Relaxed structures from a DFT study of Mg on Si's site next to Si on N's site in Si3N4 (P63/m)

They can include metastable forms, forms that only their symmetry keeps from distorting, and reference structures, such as a clean host or a free molecule. Many lattices were held, and may come from another functional. Learned potentials proposed many of the starting structures, and made any amorphous part.

A supercell with the defect (1 Mg, 47 N and 36 Si atoms, net moment 1 μB), relaxed in r2SCAN:
84
Lattice="3.8027 -6.5865 -5.8122 3.8027 6.5865 -5.8122 7.6055 0 5.8122" pbc="T T T"
N 6.204 -2.003 -9.452
N 9.796 -0.151 -9.496
N 6.594 2.179 -9.436
Si 9.954 -1.126 -8.054
Si 5.393 -1.53 -7.994
Si 7.383 2.677 -7.965
N 9.982 -0.209 -6.579
N 6.603 2.066 -6.557
Si 7.816 -2.663 -6.539
N 6.229 -1.971 -6.535
Si 5.176 1.111 -6.544
Si 9.829 1.524 -6.544
N 5.238 -4.495 -5.085
Si 3.591 -3.903 -5.075
N 8.616 -2.155 -5.089
N 11.401 -2.186 -5.119
Si 5.394 -1.536 -5.073
Si 12.991 -1.514 -5.099
Si 10.025 -1.141 -5.104
N 5.184 0.177 -5.083
N 12.751 0.202 -5.092
N 9.002 1.92 -5.086
Si 7.404 2.62 -5.09
N 4.767 4.397 -5.089
Mg 6.842 5.084 -5.079
Si 4.587 6.257 -5.088
N 3.798 -2.191 -5.044
Si 6.039 -4.995 -3.613
N 7.636 -4.376 -3.629
N 10.412 -4.373 -3.624
Si 7.822 -2.653 -3.627
N 6.222 -1.967 -3.608
N 10.003 -0.213 -3.631
Si 5.175 1.114 -3.626
Si 12.794 1.144 -3.637
Si 9.83 1.509 -3.633
N 6.598 2.076 -3.62
N 3.792 2.151 -3.637
N 11.419 2.185 -3.627
Si 3.977 3.851 -3.636
N 7.572 4.426 -2.345
N 5.2 -4.532 -2.167
Si 11.205 -3.891 -2.168
N 8.651 -2.186 -2.186
N 11.41 -2.186 -2.156
Si 10.034 -1.153 -2.177
N 5.177 0.195 -2.153
N 12.804 0.184 -2.197
N 8.987 1.985 -2.186
Si 7.396 2.683 -2.219
N 4.794 4.391 -2.201
N 12.428 4.362 -2.152
Si 9.191 5.076 -2.217
Si 5.39 -1.524 -2.141
Si 2.354 -1.133 -2.116
N 3.768 -2.17 -2.036
N 6.604 2.223 -0.751
N 9.993 4.583 -0.751
Si 8.993 -5.436 -0.726
N 7.62 -4.395 -0.735
N 10.397 -4.406 -0.719
Si 7.854 -2.687 -0.731
N 6.305 -1.944 -0.737
N 2.197 -0.161 -0.672
N 9.98 -0.217 -0.715
Si 5.223 1.184 -0.73
Si 9.798 1.503 -0.728
Si 2.238 1.579 -0.741
N 3.83 2.205 -0.732
N 11.398 2.151 -0.725
Si 11.579 3.85 -0.733
N 8.65 -2.205 0.734
Si 5.492 -1.491 0.727
Si 10.023 -1.157 0.748
N 5.327 0.276 0.727
N 8.972 1.96 0.725
Si 7.401 2.689 0.718
Si 7.846 -2.697 2.188
N 6.299 -1.947 2.195
N 9.957 -0.22 2.212
Si 5.226 1.189 2.18
Si 9.795 1.506 2.182
N 5.219 0.216 3.621
N 8.995 2.024 3.627

A supercell with the defect (1 Mg, 47 N and 36 Si atoms, net moment 1 μB), relaxed in HSE06:
84
Lattice="3.8027 -6.5865 -5.8122 3.8027 6.5865 -5.8122 7.6055 0 5.8122" pbc="T T T"
N 6.207 -2 -9.453
N 9.787 -0.149 -9.496
N 6.594 2.179 -9.434
Si 9.953 -1.125 -8.055
Si 5.394 -1.532 -7.994
Si 7.381 2.679 -7.963
N 9.984 -0.209 -6.58
N 6.599 2.071 -6.555
Si 7.818 -2.665 -6.538
N 6.23 -1.974 -6.536
Si 5.175 1.11 -6.542
Si 9.829 1.525 -6.544
N 5.236 -4.496 -5.085
Si 3.589 -3.905 -5.075
N 8.618 -2.157 -5.088
N 11.404 -2.185 -5.121
Si 5.393 -1.54 -5.073
Si 12.995 -1.513 -5.1
Si 10.027 -1.14 -5.106
N 5.185 0.175 -5.082
N 12.753 0.203 -5.091
N 9.003 1.92 -5.085
Si 7.403 2.618 -5.09
N 4.766 4.398 -5.089
Mg 6.846 5.086 -5.079
Si 4.587 6.256 -5.088
N 3.798 -2.193 -5.043
Si 6.036 -4.993 -3.612
N 7.634 -4.377 -3.628
N 10.412 -4.372 -3.625
Si 7.823 -2.655 -3.627
N 6.222 -1.97 -3.609
N 10.004 -0.213 -3.633
Si 5.174 1.112 -3.625
Si 12.794 1.142 -3.635
Si 9.831 1.51 -3.632
N 6.594 2.08 -3.621
N 3.793 2.15 -3.637
N 11.42 2.184 -3.626
Si 3.978 3.85 -3.636
N 7.571 4.427 -2.351
N 5.198 -4.532 -2.165
Si 11.204 -3.89 -2.17
N 8.652 -2.186 -2.185
N 11.411 -2.186 -2.156
Si 10.035 -1.152 -2.178
N 5.18 0.193 -2.152
N 12.805 0.183 -2.194
N 8.986 1.986 -2.185
Si 7.395 2.686 -2.221
N 4.795 4.39 -2.199
N 12.429 4.362 -2.152
Si 9.191 5.075 -2.219
Si 5.39 -1.526 -2.14
Si 2.354 -1.132 -2.115
N 3.767 -2.169 -2.031
N 6.604 2.224 -0.753
N 9.996 4.587 -0.754
Si 8.993 -5.437 -0.726
N 7.62 -4.396 -0.735
N 10.397 -4.407 -0.721
Si 7.856 -2.688 -0.73
N 6.304 -1.949 -0.737
N 2.188 -0.16 -0.672
N 9.982 -0.217 -0.715
Si 5.224 1.184 -0.731
Si 9.797 1.504 -0.728
Si 2.236 1.58 -0.741
N 3.83 2.203 -0.732
N 11.398 2.15 -0.725
Si 11.58 3.85 -0.733
N 8.651 -2.204 0.735
Si 5.495 -1.489 0.726
Si 10.025 -1.157 0.748
N 5.329 0.278 0.726
N 8.972 1.961 0.726
Si 7.401 2.69 0.716
Si 7.847 -2.698 2.188
N 6.299 -1.95 2.193
N 9.959 -0.22 2.213
Si 5.226 1.189 2.18
Si 9.796 1.507 2.182
N 5.219 0.216 3.62
N 8.995 2.025 3.627

A supercell with the defect (1 Mg, 47 N and 36 Si atoms, net moment 1 μB), relaxed in PBEsol:
84
Lattice="3.8027 -6.5865 -5.8122 3.8027 6.5865 -5.8122 7.6055 0 5.8122" pbc="T T T"
N 6.221 -2.009 -9.453
N 9.778 -0.138 -9.498
N 6.584 2.171 -9.433
Si 9.959 -1.111 -8.056
Si 5.403 -1.548 -7.993
Si 7.365 2.683 -7.961
N 9.981 -0.193 -6.579
N 6.592 2.066 -6.551
Si 7.836 -2.671 -6.538
N 6.242 -1.985 -6.535
Si 5.17 1.098 -6.541
Si 9.82 1.543 -6.543
N 5.227 -4.484 -5.086
Si 3.573 -3.904 -5.075
N 8.634 -2.157 -5.088
N 11.405 -2.185 -5.122
Si 5.402 -1.556 -5.072
Si 13.003 -1.528 -5.099
Si 10.036 -1.126 -5.105
N 5.179 0.16 -5.083
N 12.744 0.189 -5.092
N 8.992 1.95 -5.085
Si 7.385 2.654 -5.089
N 4.789 4.403 -5.09
Mg 6.845 5.123 -5.078
Si 4.556 6.276 -5.088
N 3.799 -2.194 -5.039
Si 6.03 -4.98 -3.611
N 7.635 -4.381 -3.63
N 10.399 -4.381 -3.627
Si 7.84 -2.66 -3.628
N 6.234 -1.981 -3.607
N 2.355 -0.207 -3.598
N 10.003 -0.197 -3.633
Si 5.169 1.099 -3.627
Si 12.785 1.129 -3.635
Si 9.822 1.53 -3.634
N 3.795 2.149 -3.639
N 6.586 2.076 -3.624
N 11.421 2.183 -3.626
Si 4 3.848 -3.638
N 7.57 4.429 -2.357
N 5.192 -4.511 -2.166
Si 11.189 -3.89 -2.17
N 8.67 -2.188 -2.187
N 11.411 -2.186 -2.156
Si 10.044 -1.138 -2.178
N 5.173 0.178 -2.154
N 12.801 0.169 -2.195
N 8.979 2.002 -2.185
Si 7.379 2.688 -2.221
N 4.812 4.386 -2.199
N 12.449 4.357 -2.152
Si 9.197 5.059 -2.219
Si 5.398 -1.543 -2.139
Si 2.363 -1.118 -2.112
N 3.767 -2.166 -2.022
N 6.591 2.218 -0.751
N 10.008 4.576 -0.752
Si 8.983 -5.451 -0.727
N 7.62 -4.397 -0.735
N 10.386 -4.416 -0.72
Si 7.875 -2.692 -0.731
N 6.318 -1.957 -0.737
N 9.984 -0.203 -0.715
N 2.181 -0.149 -0.668
Si 5.215 1.165 -0.73
Si 9.793 1.52 -0.728
Si 2.23 1.592 -0.742
N 11.401 2.15 -0.724
N 3.831 2.198 -0.731
Si 11.601 3.849 -0.731
N 8.67 -2.207 0.733
Si 5.489 -1.528 0.727
Si 10.036 -1.143 0.749
N 5.31 0.247 0.726
N 8.965 1.973 0.725
Si 7.386 2.69 0.717
Si 7.867 -2.702 2.187
N 6.312 -1.961 2.195
Si 5.215 1.17 2.177
Si 9.792 1.521 2.181
N 5.212 0.2 3.62
N 8.989 2.04 3.625

A supercell with the defect (1 Mg, 47 N and 36 Si atoms, net moment 1 μB), relaxed in RPBE:
84
Lattice="3.8027 -6.5865 -5.8122 3.8027 6.5865 -5.8122 7.6055 0 5.8122" pbc="T T T"
N 6.22 -2.008 -9.453
N 9.781 -0.139 -9.497
N 6.587 2.171 -9.433
Si 9.956 -1.112 -8.056
Si 5.403 -1.545 -7.993
Si 7.368 2.682 -7.96
N 9.976 -0.195 -6.579
N 6.598 2.062 -6.55
Si 7.832 -2.669 -6.538
N 6.242 -1.979 -6.535
Si 5.174 1.099 -6.541
Si 9.82 1.541 -6.543
N 5.231 -4.481 -5.086
Si 3.576 -3.904 -5.074
N 8.629 -2.153 -5.088
N 11.403 -2.185 -5.124
Si 5.402 -1.552 -5.072
Si 13.002 -1.525 -5.099
Si 10.032 -1.128 -5.106
N 5.183 0.162 -5.083
N 12.744 0.191 -5.092
N 8.993 1.949 -5.086
Si 7.389 2.656 -5.09
N 4.792 4.398 -5.09
Mg 6.85 5.117 -5.078
Si 4.555 6.275 -5.088
N 3.798 -2.192 -5.038
Si 6.031 -4.983 -3.611
N 7.636 -4.381 -3.63
N 10.403 -4.385 -3.627
Si 7.837 -2.658 -3.628
N 6.234 -1.975 -3.607
N 9.997 -0.198 -3.633
Si 5.172 1.101 -3.628
Si 12.788 1.131 -3.635
Si 9.821 1.527 -3.634
N 3.795 2.148 -3.638
N 6.592 2.073 -3.625
N 11.42 2.183 -3.626
Si 3.998 3.848 -3.638
N 7.569 4.43 -2.36
N 5.193 -4.513 -2.167
Si 11.191 -3.891 -2.171
N 8.665 -2.185 -2.187
N 11.41 -2.185 -2.157
Si 10.041 -1.139 -2.179
N 5.177 0.181 -2.155
N 12.806 0.171 -2.195
N 8.978 1.998 -2.185
Si 7.381 2.687 -2.221
N 4.808 4.388 -2.199
N 12.445 4.359 -2.152
Si 9.197 5.061 -2.219
Si 5.397 -1.539 -2.139
Si 2.359 -1.119 -2.112
N 3.767 -2.165 -2.018
N 6.594 2.215 -0.751
N 10.006 4.577 -0.753
Si 8.985 -5.449 -0.727
N 7.62 -4.397 -0.735
N 10.39 -4.417 -0.72
Si 7.872 -2.69 -0.731
N 6.318 -1.952 -0.737
N 9.977 -0.205 -0.715
N 2.183 -0.15 -0.669
Si 5.217 1.165 -0.729
Si 9.793 1.517 -0.728
Si 2.231 1.59 -0.742
N 11.401 2.149 -0.725
N 3.832 2.198 -0.731
Si 11.598 3.849 -0.731
N 8.665 -2.205 0.733
Si 5.486 -1.53 0.727
Si 10.031 -1.144 0.749
N 5.31 0.246 0.726
N 8.964 1.968 0.725
Si 7.388 2.688 0.717
Si 7.864 -2.7 2.187
N 6.312 -1.956 2.194
N 9.954 -0.209 2.214
Si 5.217 1.17 2.177
Si 9.791 1.518 2.181
N 5.217 0.202 3.621
N 8.989 2.037 3.625
